Relaxed structures: P4/mmm NbRu(101) on Fm-3m Cu(100)

6 cells of NbRu(101) on 13 of Cu(100), with [10-1] along [015]; the film is strained by −0.2% and −0.2% in the plane and +0.3% along its normal. The learned potential PET-MAD placed the film on the substrate, for up to three pairs of terminations. DFT then relaxed up to 6 Å on each side of the interface, with the rest of the substrate held and the rest of the film rigid, and the same atoms of each slab alone.

The interface (91 Cu, 36 Nb and 36 Ru atoms), relaxed in r2SCAN+rVV10:
163
Lattice="-7.5718 -5.0479 0 5.0479 -7.5718 0 0 0 38.4" pbc="T T F"
Cu -2.524 -10.097 7.193
Cu 0 -10.097 7.193
Cu -5.048 -7.573 7.193
Cu -2.524 -7.573 7.193
Cu 0 -7.573 7.193
Cu 2.524 -7.573 7.193
Cu -5.048 -5.049 7.193
Cu -2.524 -5.049 7.193
Cu 0 -5.049 7.193
Cu 2.524 -5.049 7.193
Cu -2.524 -2.525 7.193
Cu 0 -2.525 7.193
Cu 0 -0.001 7.193
Cu -1.263 -11.359 8.911
Cu -3.787 -8.835 8.911
Cu -1.263 -8.835 8.911
Cu 1.261 -8.835 8.911
Cu -6.31 -6.311 8.911
Cu -3.787 -6.311 8.911
Cu -1.263 -6.311 8.911
Cu 1.261 -6.311 8.911
Cu 3.785 -6.311 8.911
Cu -3.787 -3.787 8.911
Cu -1.263 -3.787 8.911
Cu 1.261 -3.787 8.911
Cu -1.263 -1.263 8.911
Cu -2.523 -10.095 10.689
Cu 0.001 -10.095 10.689
Cu -5.047 -7.571 10.689
Cu -2.523 -7.571 10.689
Cu 0.001 -7.571 10.689
Cu 2.525 -7.571 10.689
Cu -7.571 -5.047 10.689
Cu -5.047 -5.047 10.689
Cu -2.523 -5.047 10.689
Cu 0.001 -5.047 10.689
Cu 2.525 -5.047 10.689
Cu -2.523 -2.523 10.689
Cu 0.001 -2.523 10.689
Cu -1.262 -11.358 12.443
Cu -3.786 -8.834 12.443
Cu -1.262 -8.834 12.443
Cu 1.262 -8.834 12.443
Cu -6.31 -6.31 12.443
Cu -3.786 -6.31 12.443
Cu -1.262 -6.31 12.443
Cu 1.262 -6.31 12.443
Cu 3.786 -6.31 12.443
Cu -3.786 -3.786 12.443
Cu -1.262 -3.786 12.443
Cu 1.262 -3.786 12.443
Cu -1.262 -1.262 12.443
Cu -2.518 -10.092 14.221
Cu 0.005 -10.093 14.213
Cu -5.045 -7.569 14.225
Cu -2.527 -7.574 14.225
Cu -0.002 -7.571 14.223
Cu 2.516 -7.575 14.223
Cu 5.043 -7.574 14.212
Cu -5.054 -5.051 14.22
Cu -2.526 -5.05 14.199
Cu 0 -5.048 14.219
Cu 2.527 -5.046 14.2
Cu -2.516 -2.519 14.223
Cu 0.002 -2.524 14.224
Cu -1.26 -11.358 15.974
Cu -3.775 -8.844 15.991
Cu -1.249 -8.839 15.999
Cu 1.266 -8.836 16.003
Cu -6.323 -6.301 16.001
Cu -3.796 -6.299 15.99
Cu -1.286 -6.293 15.986
Cu 1.258 -6.297 15.98
Cu 3.773 -6.299 15.971
Cu -3.772 -3.795 15.97
Cu -1.257 -3.799 15.979
Cu 1.286 -3.802 15.984
Cu -1.267 -1.257 16.001
Cu 0.069 -10.158 17.719
Cu -0.038 -7.501 17.72
Cu 4.981 -7.508 17.72
Cu 2.565 -5.065 17.748
Cu -2.559 -5.03 17.748
Cu 0.031 -2.594 17.719
Cu -2.451 -10.094 17.843
Cu -2.551 -7.608 17.769
Cu 2.45 -7.576 17.822
Cu -5.029 -7.534 17.765
Cu -5.112 -5.047 17.844
Cu -2.451 -2.517 17.817
Cu 0.006 -5.047 17.854
Nb -0.265 -8.829 19.875
Nb -1.788 -6.323 19.878
Nb 3.619 -6.325 19.869
Nb -3.614 -3.772 19.87
Nb 1.794 -3.775 19.881
Nb 0.276 -1.268 19.872
Ru -1.263 -11.362 19.978
Ru 0.937 -6.313 20.002
Ru -0.948 -3.795 19.997
Ru -3.065 -8.864 20.077
Ru 2.514 -8.841 20.137
Ru -4.528 -6.296 20.081
Ru 0.618 -10.107 22.145
Ru -1.028 -7.561 22.137
Ru 4.446 -7.553 22.139
Ru -2.714 -5.032 22.147
Ru 1.047 -2.528 22.139
Nb -2.106 -10.086 22.169
Nb -3.775 -7.566 22.194
Nb 1.698 -7.566 22.199
Ru 2.727 -5.055 22.15
Nb -5.451 -5.048 22.174
Nb 0.006 -5.043 22.166
Nb -1.677 -2.518 22.195
Ru -1.29 -11.377 24.278
Ru -2.97 -8.855 24.281
Ru 2.496 -8.855 24.287
Ru -4.658 -6.33 24.281
Ru 0.81 -6.328 24.283
Ru -0.865 -3.807 24.283
Nb -0.255 -8.867 24.542
Nb -1.928 -6.333 24.54
Nb 3.542 -6.335 24.54
Nb -3.618 -3.816 24.538
Nb 1.847 -3.819 24.534
Nb 0.175 -1.284 24.548
Nb -2.637 -10.451 26.675
Ru 0.097 -10.451 26.675
Nb -4.319 -7.927 26.675
Ru -1.585 -7.927 26.675
Nb 1.149 -7.927 26.675
Ru 3.883 -7.927 26.675
Nb -6.002 -5.403 26.675
Ru -3.268 -5.403 26.675
Nb -0.534 -5.403 26.675
Ru 2.201 -5.403 26.675
Nb -2.216 -2.879 26.675
Ru 0.518 -2.879 26.675
Nb -0.794 -9.223 28.922
Nb -2.477 -6.699 28.922
Nb 2.992 -6.699 28.922
Nb -4.159 -4.175 28.922
Nb 1.309 -4.175 28.922
Nb -0.373 -1.651 28.922
Ru -1.852 -11.754 29.015
Ru -3.535 -9.23 29.015
Ru 1.934 -9.23 29.015
Ru -5.218 -6.706 29.015
Ru 0.251 -6.706 29.015
Ru -1.432 -4.182 29.015
Ru 0.04 -10.484 30.999
Ru -1.643 -7.96 30.999
Ru 3.825 -7.96 30.999
Ru -3.326 -5.436 30.999
Ru 2.143 -5.436 30.999
Ru 0.46 -2.912 30.999
Nb -2.688 -10.482 31.238
Nb -4.37 -7.958 31.238
Nb 1.098 -7.958 31.238
Nb -6.053 -5.434 31.238
Nb -0.585 -5.434 31.238
Nb -2.267 -2.91 31.238

The strained slab of P4/mmm NbRu(101) alone (36 Nb and 36 Ru atoms), relaxed in r2SCAN+rVV10:
72
Lattice="-7.5718 -5.0479 0 5.0479 -7.5718 0 0 0 25.6" pbc="T T F"
Nb -0.215 -8.836 7.124
Nb -1.898 -6.312 7.124
Nb 3.571 -6.312 7.124
Nb -3.581 -3.788 7.124
Nb 1.888 -3.788 7.124
Nb 0.205 -1.264 7.124
Ru -1.278 -11.366 7.376
Ru -2.96 -8.842 7.376
Ru 2.508 -8.842 7.376
Ru -4.643 -6.318 7.376
Ru 0.826 -6.318 7.376
Ru -0.857 -3.794 7.376
Nb -2.093 -10.087 9.421
Ru 0.648 -10.082 9.385
Nb -3.776 -7.563 9.421
Ru -1.034 -7.558 9.385
Nb 1.693 -7.563 9.421
Ru 4.434 -7.558 9.385
Nb -5.458 -5.039 9.421
Ru -2.717 -5.034 9.385
Nb 0.01 -5.039 9.421
Ru 2.752 -5.034 9.385
Nb -1.672 -2.515 9.421
Ru 1.069 -2.51 9.385
Ru -1.269 -11.36 11.55
Ru -2.952 -8.836 11.55
Ru 2.517 -8.836 11.55
Ru -4.634 -6.312 11.55
Ru 0.834 -6.312 11.55
Ru -0.849 -3.788 11.55
Nb -0.236 -8.849 11.786
Nb -1.919 -6.325 11.786
Nb 3.55 -6.325 11.786
Nb -3.601 -3.801 11.786
Nb 1.867 -3.801 11.786
Nb 0.184 -1.277 11.786
Nb -2.605 -10.427 13.938
Ru 0.129 -10.427 13.938
Nb -4.288 -7.903 13.938
Ru -1.553 -7.903 13.938
Nb 1.181 -7.903 13.938
Ru 3.915 -7.903 13.938
Nb -5.97 -5.379 13.938
Ru -3.236 -5.379 13.938
Nb -0.502 -5.379 13.938
Ru 2.232 -5.379 13.938
Nb -2.184 -2.855 13.938
Ru 0.55 -2.855 13.938
Nb -0.762 -9.199 16.185
Nb -2.445 -6.675 16.185
Nb 3.024 -6.675 16.185
Nb -4.128 -4.151 16.185
Nb 1.341 -4.151 16.185
Nb -0.342 -1.628 16.185
Ru -1.821 -11.73 16.278
Ru -3.503 -9.207 16.278
Ru 1.965 -9.207 16.278
Ru -5.186 -6.683 16.278
Ru 0.282 -6.683 16.278
Ru -1.4 -4.159 16.278
Ru 0.071 -10.461 18.262
Ru -1.611 -7.936 18.262
Ru 3.857 -7.936 18.262
Ru -3.294 -5.413 18.262
Ru 2.174 -5.413 18.262
Ru 0.492 -2.889 18.262
Nb -2.656 -10.459 18.501
Nb -4.339 -7.935 18.501
Nb 1.13 -7.935 18.501
Nb -6.021 -5.411 18.501
Nb -0.553 -5.411 18.501
Nb -2.236 -2.887 18.501
